Relaxed structures from a DFT study of Re on Ru's site at the basal ⟨a⟩ edge dislocation in Ru (P63/mmc)

They can include metastable forms and reference structures, such as a clean host or a free molecule. Learned potentials proposed many of the starting structures, and made any amorphous part.

The defect in the dipole's cell (ReRu743), relaxed in PBEsol with the first 504 atoms held:
744
Lattice="41.8698 0 0 0.0729 25.5336 2.3305 0 0 9.3219" pbc="T T T"
Ru 9.901 5.577 0.554
Ru 4.471 1.298 0.74
Ru 15.733 1.311 0.733
Ru 7.262 1.406 0.698
Ru 10.095 1.443 0.69
Ru 12.938 1.419 0.696
Ru 4.173 5.471 0.749
Ru 16.022 5.474 0.738
Ru 7.103 5.578 0.681
Ru 13.245 5.621 0.669
Ru 40.768 1.008 0.784
Ru 1.676 1.15 0.764
Ru 18.534 1.159 0.763
Ru 37.849 5.077 0.781
Ru 21.541 5.201 0.775
Ru 40.57 5.202 0.775
Ru 1.43 5.335 0.768
Ru 18.815 5.339 0.767
Ru 8.628 3.496 1.405
Ru 11.547 3.532 1.365
Ru 0.19 3.17 1.537
Ru 20.036 3.173 1.536
Ru 2.963 3.311 1.514
Ru 17.249 3.324 1.504
Ru 5.788 3.47 1.456
Ru 14.428 3.473 1.461
Ru 31.063 7.032 1.546
Ru 25.691 7.139 1.548
Ru 33.751 7.065 1.547
Ru 36.436 7.144 1.549
Ru 28.44 11.312 1.517
Ru 31.072 11.28 1.512
Ru 33.706 11.315 1.518
Ru 25.809 11.398 1.529
Ru 36.339 11.405 1.531
Ru 23.187 11.537 1.545
Ru 38.963 11.541 1.546
Ru 38.817 15.85 1.534
Ru 39.3 3.033 1.553
Ru 23.013 7.254 1.551
Ru 39.115 7.257 1.551
Ru 20.35 7.39 1.56
Ru 41.782 7.389 1.557
Ru 2.553 7.53 1.575
Ru 17.712 7.539 1.58
Ru 5.15 7.698 1.622
Ru 15.136 7.723 1.636
Ru 20.576 11.691 1.563
Ru 41.578 11.687 1.561
Ru 2.316 11.837 1.58
Ru 17.971 11.848 1.583
Ru 4.92 11.984 1.602
Ru 15.368 11.998 1.605
Ru 7.533 12.089 1.621
Ru 10.146 12.115 1.636
Ru 12.755 12.094 1.623
Ru 20.738 16.004 1.55
Ru 41.43 16 1.55
Ru 2.19 16.139 1.56
Ru 18.112 16.15 1.561
Ru 4.835 16.262 1.568
Ru 7.493 16.35 1.574
Ru 15.468 16.273 1.569
Ru 10.153 16.38 1.577
Ru 12.812 16.356 1.575
Ru 7.663 7.888 1.708
Ru 12.62 7.874 1.74
Ru 10.159 7.818 1.769
Ru 11.422 5.6 2.842
Ru 8.68 5.588 2.918
Ru 8.665 1.425 3.028
Ru 11.523 1.447 3.008
Ru 14.332 1.374 3.049
Ru 5.598 5.536 3.048
Ru 39.378 0.937 3.123
Ru 0.287 1.079 3.105
Ru 19.927 1.083 3.104
Ru 3.072 1.224 3.084
Ru 17.135 1.235 3.081
Ru 5.876 1.366 3.051
Ru 36.492 5.023 3.114
Ru 22.904 5.135 3.109
Ru 39.209 5.138 3.109
Ru 0.062 5.268 3.103
Ru 20.179 5.269 3.102
Ru 2.804 5.402 3.094
Ru 17.424 5.408 3.087
Ru 14.637 5.551 3.055
Ru 28.409 9.181 3.082
Ru 31.069 9.156 3.08
Ru 33.728 9.185 3.083
Ru 25.753 9.265 3.088
Ru 36.386 9.271 3.089
Ru 23.11 9.389 3.096
Ru 39.031 9.393 3.096
Ru 20.483 9.535 3.108
Ru 41.662 9.532 3.106
Ru 2.405 9.682 3.123
Ru 17.877 9.694 3.126
Ru 36.302 13.548 3.054
Ru 38.906 13.695 3.076
Ru 20.646 13.848 3.094
Ru 41.514 13.845 3.095
Ru 2.259 13.991 3.11
Ru 18.035 14.002 3.112
Ru 4.883 14.128 3.126
Ru 15.413 14.139 3.127
Ru 7.516 14.218 3.138
Ru 12.781 14.225 3.141
Ru 10.149 14.255 3.145
Ru 41.309 18.143 3.099
Ru 2.106 18.274 3.105
Ru 18.208 18.285 3.106
Ru 4.784 18.389 3.108
Ru 15.529 18.399 3.109
Ru 7.47 18.469 3.11
Ru 10.157 18.503 3.111
Ru 12.845 18.476 3.11
Ru 41.029 22.362 3.119
Ru 1.918 22.499 3.104
Ru 18.419 22.509 3.104
Ru 4.67 22.621 3.091
Ru 15.664 22.633 3.09
Ru 7.418 22.709 3.08
Ru 10.166 22.745 3.076
Ru 12.916 22.717 3.08
Ru 4.992 9.849 3.151
Ru 15.295 9.866 3.158
Ru 7.577 9.971 3.202
Ru 10.145 9.992 3.228
Ru 12.716 9.982 3.209
Ru 10.095 3.496 3.707
Ru 12.965 3.523 3.729
Ru 4.374 3.387 3.818
Ru 15.847 3.402 3.819
Ru 7.219 3.535 3.766
Ru 29.757 11.286 3.844
Ru 32.388 11.289 3.843
Ru 6.004 24.78 3.836
Ru 14.339 24.794 3.835
Ru 8.776 24.852 3.818
Ru 11.563 24.857 3.816
Ru 40.679 3.101 3.876
Ru 1.574 3.241 3.858
Ru 18.645 3.248 3.851
Ru 32.407 7.041 3.877
Ru 27.032 7.095 3.877
Ru 35.094 7.098 3.878
Ru 24.351 7.192 3.88
Ru 37.776 7.198 3.88
Ru 21.679 7.32 3.885
Ru 40.451 7.322 3.884
Ru 1.236 7.458 3.894
Ru 19.028 7.463 3.896
Ru 3.858 7.61 3.922
Ru 16.419 7.627 3.931
Ru 27.124 11.348 3.852
Ru 35.023 11.35 3.854
Ru 24.496 11.463 3.868
Ru 37.652 11.47 3.869
Ru 21.881 11.614 3.884
Ru 40.271 11.614 3.884
Ru 1.012 11.762 3.901
Ru 19.273 11.769 3.903
Ru 3.618 11.914 3.922
Ru 16.671 11.926 3.925
Ru 6.225 12.043 3.942
Ru 14.065 12.057 3.946
Ru 40.121 15.926 3.873
Ru 0.873 16.07 3.886
Ru 19.427 16.079 3.886
Ru 3.511 16.205 3.895
Ru 16.792 16.215 3.895
Ru 6.163 16.311 3.901
Ru 14.141 16.321 3.902
Ru 8.823 16.374 3.906
Ru 11.482 16.376 3.906
Ru 0.649 20.329 3.881
Ru 3.369 20.455 3.876
Ru 16.955 20.466 3.876
Ru 6.086 20.557 3.871
Ru 8.803 20.618 3.868
Ru 11.521 20.618 3.868
Ru 14.239 20.567 3.871
Ru 0.451 24.524 3.873
Ru 3.228 24.663 3.855
Ru 17.116 24.674 3.852
Ru 6.408 7.809 3.983
Ru 13.884 7.835 4.021
Ru 8.841 12.116 3.961
Ru 11.449 12.112 3.962
Ru 8.9 7.882 4.086
Ru 11.399 7.853 4.086
Ru 10.269 5.571 5.209
Ru 13.051 5.58 5.301
Ru 40.768 1.008 5.445
Ru 1.677 1.151 5.426
Ru 18.533 1.158 5.423
Ru 4.471 1.296 5.399
Ru 15.732 1.314 5.398
Ru 7.263 1.408 5.362
Ru 10.099 1.441 5.35
Ru 12.938 1.415 5.354
Ru 37.85 5.078 5.442
Ru 21.542 5.2 5.436
Ru 40.57 5.203 5.437
Ru 1.424 5.335 5.429
Ru 18.805 5.34 5.428
Ru 4.2 5.466 5.408
Ru 16.055 5.485 5.403
Ru 6.974 5.611 5.356
Ru 27.08 9.217 5.416
Ru 29.738 9.161 5.411
Ru 32.398 9.161 5.412
Ru 35.058 9.222 5.416
Ru 24.429 9.324 5.422
Ru 37.711 9.328 5.423
Ru 21.794 9.461 5.431
Ru 40.349 9.462 5.431
Ru 1.101 9.605 5.444
Ru 19.177 9.613 5.447
Ru 37.604 13.618 5.395
Ru 21.949 13.77 5.415
Ru 40.21 13.77 5.416
Ru 0.951 13.918 5.433
Ru 19.341 13.926 5.434
Ru 3.57 14.062 5.449
Ru 39.986 18.074 5.423
Ru 0.77 18.21 5.434
Ru 19.542 18.219 5.433
Ru 3.444 18.335 5.437
Ru 16.87 18.346 5.438
Ru 6.126 18.435 5.439
Ru 14.188 18.442 5.44
Ru 8.813 18.493 5.441
Ru 11.502 18.498 5.441
Ru 0.54 22.431 5.442
Ru 3.295 22.563 5.428
Ru 17.041 22.574 5.428
Ru 6.044 22.671 5.416
Ru 8.793 22.734 5.408
Ru 11.54 22.739 5.406
Ru 14.29 22.681 5.415
Ru 3.703 9.761 5.466
Ru 16.585 9.782 5.469
Ru 6.28 9.925 5.505
Ru 14.003 9.938 5.516
Ru 16.725 14.076 5.45
Ru 6.198 14.183 5.463
Ru 8.833 14.246 5.474
Ru 14.098 14.19 5.466
Ru 11.465 14.251 5.474
Ru 8.864 9.995 5.552
Ru 11.425 9.997 5.553
Ru 8.654 3.524 6.037
Ru 5.778 3.46 6.131
Ru 11.563 3.492 6.06
Ru 14.411 3.491 6.104
Ru 10.173 24.868 6.145
Ru 39.301 3.033 6.214
Ru 0.189 3.17 6.199
Ru 20.034 3.174 6.195
Ru 2.968 3.313 6.171
Ru 17.253 3.323 6.17
Ru 31.063 7.032 6.207
Ru 25.691 7.139 6.209
Ru 33.75 7.065 6.208
Ru 36.436 7.144 6.209
Ru 23.013 7.254 6.212
Ru 39.115 7.258 6.212
Ru 20.35 7.39 6.219
Ru 41.782 7.389 6.219
Ru 2.556 7.528 6.234
Ru 17.717 7.541 6.242
Ru 28.44 11.312 6.177
Ru 31.072 11.28 6.172
Ru 33.706 11.316 6.179
Ru 25.809 11.4 6.19
Ru 36.338 11.404 6.192
Ru 23.187 11.538 6.206
Ru 38.963 11.541 6.207
Ru 20.576 11.691 6.224
Ru 41.578 11.687 6.222
Ru 2.316 11.837 6.241
Ru 17.971 11.849 6.244
Ru 38.818 15.85 6.194
Ru 20.739 16.005 6.21
Ru 41.43 15.999 6.211
Ru 2.19 16.139 6.221
Ru 18.112 16.15 6.222
Ru 4.835 16.262 6.229
Ru 7.493 16.349 6.235
Ru 15.468 16.273 6.23
Ru 10.152 16.38 6.238
Ru 12.812 16.356 6.235
Ru 41.158 20.264 6.215
Ru 2.01 20.394 6.209
Ru 18.316 20.404 6.209
Ru 4.727 20.509 6.204
Ru 15.597 20.52 6.204
Ru 7.445 20.594 6.2
Ru 10.162 20.626 6.198
Ru 12.879 20.6 6.2
Ru 40.931 24.453 6.213
Ru 1.84 24.595 6.194
Ru 18.507 24.604 6.193
Ru 4.617 24.726 6.174
Ru 15.727 24.736 6.174
Ru 7.388 24.823 6.159
Ru 12.949 24.831 6.153
Ru 5.148 7.696 6.282
Ru 15.139 7.734 6.302
Ru 4.92 11.984 6.263
Ru 15.369 11.998 6.266
Ru 7.533 12.088 6.28
Ru 10.145 12.115 6.297
Ru 12.755 12.094 6.286
Ru 10.139 7.82 6.431
Ru 7.669 7.877 6.381
Ru 12.633 7.89 6.387
Ru 8.727 5.606 7.514
Ru 11.46 5.591 7.553
Ru 3.073 1.223 7.745
Ru 17.135 1.237 7.741
Ru 5.872 1.363 7.715
Ru 8.673 1.441 7.674
Ru 11.529 1.432 7.689
Ru 14.325 1.382 7.705
Ru 5.578 5.539 7.727
Ru 14.614 5.551 7.693
Ru 28.409 9.181 7.743
Ru 31.068 9.156 7.74
Ru 33.728 9.184 7.744
Ru 25.753 9.266 7.749
Ru 36.302 13.548 7.715
Ru 38.906 13.695 7.737
Ru 7.418 22.709 7.742
Ru 10.167 22.744 7.737
Ru 12.915 22.716 7.74
Ru 39.378 0.937 7.785
Ru 0.286 1.079 7.766
Ru 19.926 1.083 7.765
Ru 36.492 5.023 7.775
Ru 22.904 5.135 7.77
Ru 39.209 5.138 7.77
Ru 0.06 5.268 7.764
Ru 20.178 5.269 7.763
Ru 2.807 5.401 7.752
Ru 17.427 5.41 7.752
Ru 36.386 9.271 7.75
Ru 23.109 9.389 7.757
Ru 39.031 9.393 7.757
Ru 20.483 9.535 7.768
Ru 41.662 9.532 7.768
Ru 2.405 9.682 7.783
Ru 17.878 9.694 7.788
Ru 4.992 9.846 7.812
Ru 15.296 9.871 7.82
Ru 20.646 13.849 7.755
Ru 41.515 13.844 7.756
Ru 2.259 13.991 7.771
Ru 18.035 14.002 7.772
Ru 4.883 14.127 7.786
Ru 15.413 14.14 7.789
Ru 7.516 14.219 7.8
Ru 12.781 14.225 7.801
Ru 10.149 14.255 7.806
Ru 41.309 18.143 7.761
Ru 2.105 18.275 7.767
Ru 18.207 18.285 7.767
Ru 4.785 18.389 7.769
Ru 15.53 18.399 7.77
Ru 7.469 18.47 7.771
Ru 10.158 18.503 7.772
Ru 12.845 18.476 7.771
Ru 41.028 22.362 7.781
Ru 1.919 22.499 7.765
Ru 18.419 22.508 7.765
Ru 4.671 22.622 7.751
Ru 15.664 22.633 7.752
Ru 7.572 9.978 7.861
Ru 10.147 9.992 7.889
Ru 12.711 9.979 7.872
Ru 7.233 3.523 8.403
Ru 10.09 3.501 8.373
Ru 12.978 3.547 8.415
Ru 40.678 3.101 8.538
Ru 1.576 3.241 8.517
Ru 18.647 3.249 8.515
Ru 4.365 3.387 8.488
Ru 15.836 3.402 8.469
Ru 32.407 7.04 8.538
Ru 27.032 7.094 8.539
Ru 35.094 7.1 8.539
Ru 24.351 7.193 8.541
Ru 37.776 7.197 8.541
Ru 21.679 7.32 8.545
Ru 40.451 7.322 8.545
Ru 27.124 11.346 8.514
Ru 29.757 11.287 8.504
Ru 32.388 11.287 8.505
Ru 35.023 11.352 8.515
Ru 24.496 11.464 8.529
Ru 37.652 11.469 8.53
Ru 21.881 11.613 8.545
Ru 40.271 11.614 8.545
Ru 40.12 15.926 8.534
Ru 0.873 16.071 8.547
Ru 19.428 16.078 8.547
Ru 0.649 20.33 8.542
Ru 3.37 20.455 8.537
Ru 16.956 20.466 8.537
Ru 6.086 20.557 8.532
Ru 8.803 20.615 8.529
Ru 11.521 20.622 8.529
Ru 14.238 20.566 8.532
Ru 0.45 24.524 8.534
Ru 3.229 24.663 8.515
Ru 17.116 24.675 8.513
Ru 6.003 24.781 8.498
Ru 8.778 24.85 8.479
Ru 14.338 24.793 8.495
Ru 11.565 24.858 8.479
Ru 1.237 7.458 8.554
Ru 19.03 7.463 8.559
Ru 3.858 7.607 8.583
Ru 16.42 7.631 8.595
Ru 1.012 11.762 8.562
Ru 19.273 11.769 8.564
Ru 3.618 11.912 8.583
Ru 16.671 11.928 8.587
Ru 6.224 12.047 8.604
Ru 8.841 12.112 8.62
Ru 11.449 12.118 8.625
Ru 14.064 12.053 8.607
Ru 3.511 16.204 8.556
Ru 16.792 16.216 8.557
Ru 6.163 16.312 8.562
Ru 14.141 16.32 8.564
Ru 8.823 16.373 8.567
Ru 11.483 16.377 8.567
Ru 6.411 7.811 8.66
Ru 13.888 7.837 8.66
Ru 8.905 7.877 8.739
Ru 11.405 7.865 8.753
Ru 27.08 9.218 10.076
Ru 29.738 9.159 10.072
Ru 32.398 9.162 10.073
Ru 35.058 9.221 10.077
Ru 24.429 9.323 10.083
Ru 37.71 9.328 10.084
Ru 21.794 9.461 10.093
Ru 40.349 9.461 10.092
Ru 1.102 9.605 10.105
Ru 19.177 9.613 10.107
Ru 3.701 9.763 10.126
Ru 16.581 9.779 10.133
Ru 37.604 13.62 10.057
Ru 21.949 13.771 10.076
Ru 40.21 13.77 10.077
Ru 0.951 13.918 10.094
Ru 19.341 13.926 10.095
Ru 3.57 14.063 10.11
Ru 16.725 14.075 10.112
Ru 6.198 14.181 10.124
Ru 8.833 14.248 10.134
Ru 11.465 14.249 10.136
Ru 14.098 14.192 10.126
Ru 39.985 18.074 10.086
Ru 0.77 18.21 10.094
Ru 19.542 18.219 10.095
Ru 3.444 18.335 10.098
Ru 16.87 18.346 10.099
Ru 6.126 18.434 10.101
Ru 14.188 18.444 10.101
Ru 8.813 18.495 10.102
Ru 11.502 18.497 10.102
Ru 0.54 22.431 10.102
Ru 3.295 22.563 10.089
Ru 17.041 22.575 10.089
Ru 6.044 22.671 10.077
Ru 8.793 22.735 10.068
Ru 11.541 22.739 10.069
Ru 14.289 22.68 10.076
Ru 6.283 9.923 10.167
Ru 14.004 9.938 10.177
Ru 8.863 10.001 10.21
Ru 11.424 9.991 10.218
Ru 4.617 24.724 10.837
Ru 15.725 24.739 10.833
Ru 7.392 24.823 10.816
Ru 12.953 24.833 10.817
Ru 10.167 24.869 10.807
Ru 41.159 20.264 10.876
Ru 2.01 20.394 10.87
Ru 18.316 20.404 10.87
Ru 4.728 20.509 10.865
Ru 15.597 20.52 10.865
Ru 7.445 20.593 10.861
Ru 10.162 20.626 10.859
Ru 12.88 20.6 10.861
Ru 40.932 24.453 10.874
Ru 1.84 24.595 10.855
Ru 18.506 24.604 10.854
Ru 26.878 0.75 0.819
Ru 29.653 0.675 0.837
Ru 32.443 0.69 0.836
Ru 35.217 0.753 0.819
Ru 24.1 0.865 0.803
Ru 37.989 0.869 0.803
Ru 21.319 1.009 0.784
Ru 29.698 4.913 0.788
Ru 32.416 4.919 0.788
Ru 26.981 4.971 0.785
Ru 35.134 4.977 0.785
Ru 24.264 5.073 0.781
Ru 31.077 15.537 1.431
Ru 28.511 15.554 1.449
Ru 28.376 7.061 1.546
Ru 33.651 15.554 1.458
Ru 25.926 15.668 1.499
Ru 36.231 15.685 1.506
Ru 23.345 15.846 1.531
Ru 28.304 2.82 1.577
Ru 31.051 2.79 1.58
Ru 33.802 2.826 1.576
Ru 25.553 2.907 1.566
Ru 36.548 2.911 1.566
Ru 22.799 3.031 1.552
Ru 28.595 17.646 2.935
Ru 31.082 17.712 2.886
Ru 33.553 17.654 2.938
Ru 28.466 13.442 3.034
Ru 31.077 13.418 3.022
Ru 33.689 13.445 3.038
Ru 26.085 17.807 3.019
Ru 36.073 17.836 3.035
Ru 25.491 0.803 3.142
Ru 36.601 0.807 3.143
Ru 22.711 0.936 3.124
Ru 28.34 4.937 3.118
Ru 31.057 4.909 3.119
Ru 33.775 4.941 3.117
Ru 25.622 5.018 3.113
Ru 25.853 13.54 3.052
Ru 23.25 13.691 3.074
Ru 23.505 17.998 3.076
Ru 38.665 18.003 3.084
Ru 20.871 18.149 3.099
Ru 23.958 22.217 3.147
Ru 38.249 22.219 3.148
Ru 21.186 22.365 3.122
Ru 28.274 0.71 3.167
Ru 31.042 0.672 3.175
Ru 33.831 0.712 3.158
Ru 26.801 22.052 3.203
Ru 35.446 22.073 3.187
Re 29.656 22.028 3.26
Ru 32.561 22.011 3.273
Ru 29.798 15.537 3.766
Ru 32.358 15.537 3.767
Ru 27.218 15.599 3.804
Ru 34.942 15.607 3.813
Ru 24.638 15.758 3.85
Ru 29.678 2.8 3.911
Ru 32.427 2.801 3.909
Ru 26.928 2.858 3.902
Ru 35.174 2.863 3.902
Ru 24.178 2.965 3.89
Ru 37.924 2.969 3.89
Ru 21.419 3.101 3.875
Ru 29.719 7.038 3.877
Ru 37.519 15.771 3.852
Ru 22.045 15.927 3.872
Ru 25.166 20.056 3.913
Ru 37.02 20.065 3.911
Ru 22.411 20.199 3.89
Ru 39.795 20.197 3.889
Ru 19.678 20.338 3.882
Ru 25.484 24.225 3.919
Ru 36.748 24.237 3.92
Ru 22.683 24.382 3.895
Ru 39.541 24.381 3.892
Ru 19.899 24.53 3.872
Ru 34.235 19.927 3.963
Ru 28.137 19.954 3.998
Ru 28.281 24.119 3.964
Ru 31.115 24.091 3.968
Ru 33.955 24.125 3.955
Ru 30.978 19.97 4.104
Ru 32.325 17.648 5.237
Ru 29.824 17.675 5.235
Ru 27.339 17.702 5.303
Ru 34.814 17.724 5.333
Ru 21.318 1.01 5.445
Ru 29.699 4.919 5.45
Ru 32.417 4.917 5.449
Ru 26.981 4.971 5.446
Ru 35.133 4.977 5.447
Ru 24.264 5.073 5.442
Ru 29.772 13.422 5.357
Ru 32.381 13.418 5.357
Ru 27.157 13.481 5.373
Ru 34.997 13.49 5.376
Ru 24.551 13.613 5.394
Ru 24.804 17.913 5.388
Ru 37.364 17.922 5.396
Ru 22.194 18.076 5.422
Ru 19.799 22.438 5.442
Ru 26.878 0.745 5.481
Ru 29.655 0.681 5.502
Ru 32.444 0.683 5.498
Ru 35.215 0.754 5.481
Ru 24.102 0.865 5.464
Ru 37.99 0.869 5.463
Ru 25.372 22.138 5.498
Ru 36.844 22.145 5.5
Ru 22.573 22.291 5.465
Ru 39.644 22.291 5.46
Ru 28.264 22.006 5.591
Ru 31.11 22.039 5.617
Ru 33.999 22.001 5.552
Ru 31.077 15.54 6.092
Ru 28.506 15.553 6.11
Ru 33.646 15.563 6.116
Ru 28.302 2.821 6.236
Ru 31.053 2.792 6.241
Ru 33.801 2.826 6.237
Ru 25.554 2.906 6.227
Ru 36.549 2.912 6.227
Ru 22.799 3.031 6.213
Ru 28.375 7.061 6.207
Ru 25.927 15.674 6.162
Ru 36.231 15.683 6.167
Ru 23.345 15.845 6.193
Ru 23.795 20.13 6.229
Ru 38.415 20.13 6.225
Ru 21.04 20.269 6.216
Ru 24.083 24.305 6.235
Ru 38.146 24.309 6.234
Ru 21.291 24.456 6.213
Ru 26.579 19.988 6.258
Ru 35.62 19.997 6.269
Ru 29.693 24.093 6.313
Ru 32.552 24.109 6.287
Ru 26.888 24.162 6.266
Ru 35.342 24.168 6.267
Ru 32.542 19.949 6.393
Ru 29.805 19.924 6.481
Ru 33.56 17.645 7.611
Ru 28.604 17.66 7.582
Ru 31.064 17.71 7.552
Ru 28.465 13.442 7.696
Ru 31.076 13.418 7.682
Ru 33.689 13.444 7.697
Ru 25.853 13.54 7.713
Ru 23.251 13.691 7.736
Ru 26.088 17.818 7.686
Ru 36.073 17.834 7.696
Ru 23.509 18.001 7.739
Ru 38.668 18.001 7.743
Ru 28.261 0.708 7.822
Ru 31.055 0.67 7.832
Ru 33.826 0.712 7.823
Ru 25.492 0.801 7.806
Ru 36.602 0.808 7.802
Ru 22.711 0.936 7.785
Ru 28.339 4.937 7.778
Ru 31.058 4.91 7.78
Ru 33.775 4.941 7.779
Ru 25.622 5.018 7.775
Ru 20.871 18.149 7.759
Ru 23.966 22.216 7.812
Ru 38.256 22.221 7.804
Ru 21.181 22.366 7.782
Ru 29.67 22.004 7.949
Ru 32.6 22.038 7.911
Ru 26.778 22.066 7.853
Ru 35.432 22.063 7.862
Ru 29.798 15.541 8.423
Ru 32.36 15.53 8.431
Ru 21.419 3.1 8.535
Ru 29.719 7.04 8.538
Ru 27.217 15.6 8.465
Ru 34.94 15.61 8.473
Ru 24.641 15.762 8.509
Ru 37.521 15.769 8.514
Ru 22.045 15.927 8.533
Ru 19.678 20.337 8.543
Ru 19.898 24.53 8.533
Ru 29.678 2.797 8.569
Ru 32.425 2.801 8.571
Ru 26.929 2.858 8.563
Ru 35.175 2.863 8.562
Ru 24.177 2.965 8.55
Ru 37.923 2.969 8.551
Ru 27.969 19.918 8.639
Ru 34.12 19.954 8.638
Ru 25.19 20.064 8.577
Ru 37.047 20.062 8.569
Ru 22.404 20.2 8.551
Ru 39.79 20.196 8.55
Ru 28.278 24.117 8.621
Ru 31.125 24.09 8.628
Ru 33.958 24.128 8.621
Ru 25.482 24.23 8.583
Ru 36.748 24.234 8.577
Ru 22.683 24.38 8.554
Ru 39.542 24.382 8.555
Ru 31.317 19.962 8.755
Ru 29.822 17.65 9.887
Ru 32.318 17.653 9.901
Ru 29.772 13.415 10.016
Ru 32.381 13.421 10.019
Ru 27.157 13.483 10.034
Ru 34.998 13.486 10.036
Ru 27.339 17.703 9.983
Ru 34.812 17.721 9.982
Ru 24.804 17.91 10.047
Ru 24.551 13.611 10.054
Ru 37.363 17.924 10.056
Ru 22.192 18.076 10.082
Ru 22.569 22.291 10.123
Ru 39.642 22.291 10.124
Ru 19.799 22.438 10.104
Ru 28.229 21.99 10.225
Ru 33.979 22.009 10.238
Ru 25.385 22.138 10.168
Ru 36.854 22.145 10.152
Ru 31.135 22.03 10.27
Ru 26.599 19.986 10.942
Ru 35.639 19.995 10.913
Ru 23.792 20.13 10.887
Ru 38.411 20.13 10.888
Ru 21.041 20.269 10.877
Ru 29.69 24.102 10.947
Ru 26.892 24.16 10.932
Ru 35.346 24.169 10.925
Ru 24.082 24.303 10.897
Ru 38.145 24.31 10.896
Ru 21.291 24.456 10.874
Ru 32.545 24.096 10.965
Ru 29.747 19.939 11.073
Ru 32.485 19.921 11.125
